Relaxed point defects in HgTiO3 (P21/c)

Each is one defect in a periodic cell, named by the atoms that it adds and removes. Nearby atoms may have rearranged, and its site needn't be the most stable one. Unless it was free, the lattice is the bulk crystal's, which may come from another functional.

One O vacancy (Hg16O47Ti16, charge +2), loosely relaxed in r2SCAN:
79
Lattice="5.7035 9.1402 0.2384 -5.7035 9.1402 -0.2384 4.4632 0 10.7146" pbc="T T T"
Ti -0.106 6.12 0.173
Ti -0.094 15.307 0.236
O -1.128 13.645 0.481
O -1.096 4.45 0.56
O -1.078 10.938 0.662
O 4.585 10.878 0.938
O -1.38 7.27 0.958
O 4.356 7.371 1.24
Hg -3.182 8.234 1.158
Hg 2.539 8.266 1.282
Hg -2.797 12.757 1.347
Hg 2.841 12.816 1.437
O 1.045 11.912 1.544
O 1.086 2.679 1.618
O 0.788 6.324 1.837
O 0.75 15.476 1.887
O 0.819 9.055 2.046
Ti -0.248 10.716 2.324
O 6.528 9.034 2.457
Ti 5.483 10.609 2.478
Ti -0.349 7.553 2.695
O -1.474 9.183 2.789
Ti 5.286 7.567 3.097
O -1.352 11.923 3.337
O 4.275 9.23 3.352
O -1.666 6.423 3.613
O 4.801 11.779 3.772
Hg 2.164 5.515 3.941
O 4.003 6.372 3.851
Hg 2.19 14.687 3.89
Hg 2.558 10.048 4.115
O 0.702 10.878 4.213
O 0.404 7.477 4.462
O 0.498 13.809 4.712
O 0.471 4.717 4.819
O 6.122 7.349 4.756
Hg -1.839 9.344 4.813
Ti -0.496 12.223 4.967
Ti -0.672 6.216 5.403
Ti 4.989 12.323 5.472
Ti 4.934 6.136 5.686
O 3.955 4.477 5.93
O 3.851 13.743 5.966
O -1.749 11.022 6.063
O 3.891 10.975 6.261
O 3.674 16.567 6.448
O 3.658 7.315 6.478
Hg 1.863 8.261 6.597
Hg 2.254 3.617 6.737
O 0.397 11.927 6.831
Hg 7.445 8.097 6.866
O 6.15 11.769 6.914
Hg 2.192 12.868 6.906
O 0.077 6.392 7.103
O 0.125 9.084 7.306
O 5.789 6.302 7.355
O 5.767 9.011 7.567
Ti -0.792 10.755 7.747
Ti 4.781 10.646 7.891
Ti -1.05 7.61 8.118
Ti 4.627 7.528 8.303
O 3.66 0.14 8.598
O 3.621 9.212 8.609
O 3.663 11.963 8.794
O 3.711 2.841 8.877
Hg 1.532 5.504 9.126
O 3.383 6.312 9.086
O 3.378 15.564 9.084
Hg 7.273 5.523 9.487
Hg 1.953 10.043 9.478
Hg 7.627 10.101 9.544
O 0.131 10.961 9.48
O 5.813 11.017 9.596
O -0.183 7.413 9.74
O 5.499 7.352 9.947
O 5.575 4.646 10.227
O 5.534 13.843 10.168
Ti 4.521 12.202 10.443
Ti 4.557 3.047 10.517

One O vacancy (Hg16O47Ti16), loosely relaxed in r2SCAN:
79
Lattice="5.7035 9.1402 0.2384 -5.7035 9.1402 -0.2384 4.4632 0 10.7146" pbc="T T T"
Ti -0.096 6.124 0.231
Ti -0.061 15.281 0.196
O -1.108 13.612 0.471
O -1.087 4.44 0.562
O -1.067 10.912 0.711
O 4.607 10.879 0.938
O -1.376 7.299 0.997
Hg -3.183 8.215 1.158
O 4.343 7.305 1.261
Hg 2.53 8.211 1.304
Hg -2.799 12.784 1.279
Hg 2.849 12.798 1.452
O 1.048 11.894 1.561
O 1.114 2.682 1.68
O 0.769 6.35 1.877
O 0.76 15.452 1.886
O 0.85 9.044 2.102
O 6.489 8.998 2.359
Ti -0.285 10.636 2.408
Ti 5.487 10.627 2.487
Ti -0.414 7.629 2.801
O -1.42 9.221 2.948
Ti 5.287 7.517 3.062
O 4.321 9.22 3.37
O -1.391 11.907 3.387
O -1.684 6.395 3.635
O 4.72 11.801 3.749
O 4.005 6.35 3.878
Hg 2.146 5.529 3.951
Hg 2.202 14.609 3.951
Hg 2.605 10.055 4.12
O 0.769 10.919 4.196
Hg 2.343 1.359 4.257
O 0.409 7.451 4.508
O 6.135 7.303 4.73
O 0.478 4.688 4.808
O 0.502 13.77 4.755
Ti -0.471 12.108 5.038
Ti -0.744 6.274 5.455
Ti 5.028 12.344 5.46
Ti 4.978 6.081 5.714
O 3.995 4.438 5.993
O -1.619 10.91 6.018
O 3.868 13.709 5.981
Hg 7.56 8.492 6.241
O 3.967 10.933 6.258
O 3.724 7.311 6.499
O 3.664 16.477 6.542
Hg 1.902 8.211 6.613
Hg 2.274 3.608 6.747
O 0.468 11.872 6.856
O 6.133 11.856 7.004
Hg 2.273 12.789 7.036
O 0.122 6.362 7.12
O 5.862 6.323 7.345
O 0.194 9.039 7.395
O 5.884 9.029 7.671
Ti -0.805 10.682 7.657
Ti 4.835 10.612 7.902
Ti -1.084 7.578 8.051
Ti 4.745 7.553 8.3
O -2.025 9.251 8.375
O 3.638 9.195 8.605
O 3.719 2.822 8.843
O 3.684 11.922 8.831
Hg 1.576 5.528 9.148
O 3.435 6.346 9.117
O 3.392 15.52 9.132
Hg 7.249 5.551 9.44
Hg 1.957 10.024 9.459
Hg 7.62 10.018 9.516
O 0.145 10.965 9.503
O 5.833 10.972 9.645
O -0.189 7.363 9.733
O 5.545 7.345 9.988
O 5.573 4.645 10.243
O 5.577 13.807 10.187
Ti 4.557 3.018 10.458
Ti 4.555 12.151 10.505

One O vacancy (Hg16O47Ti16, charge +1, atomic moments summing to 0.8 μB), loosely relaxed in r2SCAN:
79
Lattice="5.7035 9.1402 0.2384 -5.7035 9.1402 -0.2384 4.4632 0 10.7146" pbc="T T T"
Ti -0.097 6.113 0.234
Ti -0.074 15.313 0.222
O -1.11 13.643 0.491
O -1.08 4.429 0.557
O -1.066 10.938 0.684
O 4.618 10.858 0.916
O -1.38 7.27 0.989
Hg -3.179 8.221 1.143
O 4.365 7.371 1.273
Hg 2.532 8.236 1.298
Hg -2.794 12.777 1.312
Hg 2.855 12.802 1.439
O 1.053 11.908 1.543
O 1.111 2.678 1.632
O 0.78 6.336 1.88
O 0.766 15.497 1.894
O 0.825 9.048 2.073
Ti -0.249 10.678 2.363
O 6.574 9.055 2.506
Ti 5.499 10.629 2.471
Ti -0.392 7.597 2.785
O -1.428 9.215 2.901
Ti 5.293 7.551 3.099
O 4.316 9.235 3.361
O -1.399 11.876 3.367
O -1.674 6.411 3.637
O 4.774 11.797 3.749
Hg 2.155 5.527 3.937
O 4.009 6.371 3.878
Hg 2.201 14.644 3.938
Hg 2.602 10.07 4.103
Hg -3.045 10.024 4.231
O 0.771 10.941 4.166
O 0.427 7.453 4.491
O 0.493 13.795 4.721
O 0.483 4.697 4.823
O 6.129 7.329 4.764
Ti -0.467 12.153 4.992
Ti -0.703 6.257 5.444
Ti 5.01 12.349 5.457
Ti 4.951 6.104 5.708
O 3.984 4.449 5.963
O -1.665 10.917 5.973
O 3.858 13.724 5.973
O 3.928 10.957 6.258
O 3.695 7.307 6.502
O 3.705 16.488 6.523
Hg 1.889 8.233 6.594
Hg 2.272 3.605 6.729
Hg 7.492 8.178 6.667
O 0.425 11.88 6.812
O 6.158 11.785 6.927
Hg 2.237 12.8 7.012
O 0.127 6.369 7.128
O 5.84 6.326 7.359
O 0.175 9.054 7.369
O 5.821 9.024 7.637
Ti -0.832 10.691 7.638
Ti 4.808 10.634 7.891
Ti -1.054 7.593 8.078
Ti 4.677 7.535 8.327
O -2.052 9.257 8.34
O 3.637 9.209 8.624
O 3.709 2.824 8.827
O 3.678 11.964 8.803
Hg 1.557 5.52 9.145
O 3.415 6.326 9.11
O 3.389 15.555 9.138
Hg 7.266 5.545 9.471
Hg 1.943 10.029 9.451
Hg 7.62 10.063 9.535
O 0.13 10.957 9.454
O 5.826 11.017 9.61
O -0.182 7.399 9.745
O 5.524 7.347 9.986
O 5.575 4.645 10.227
O 5.558 13.838 10.195
Ti 4.565 3.019 10.448
Ti 4.537 12.187 10.477
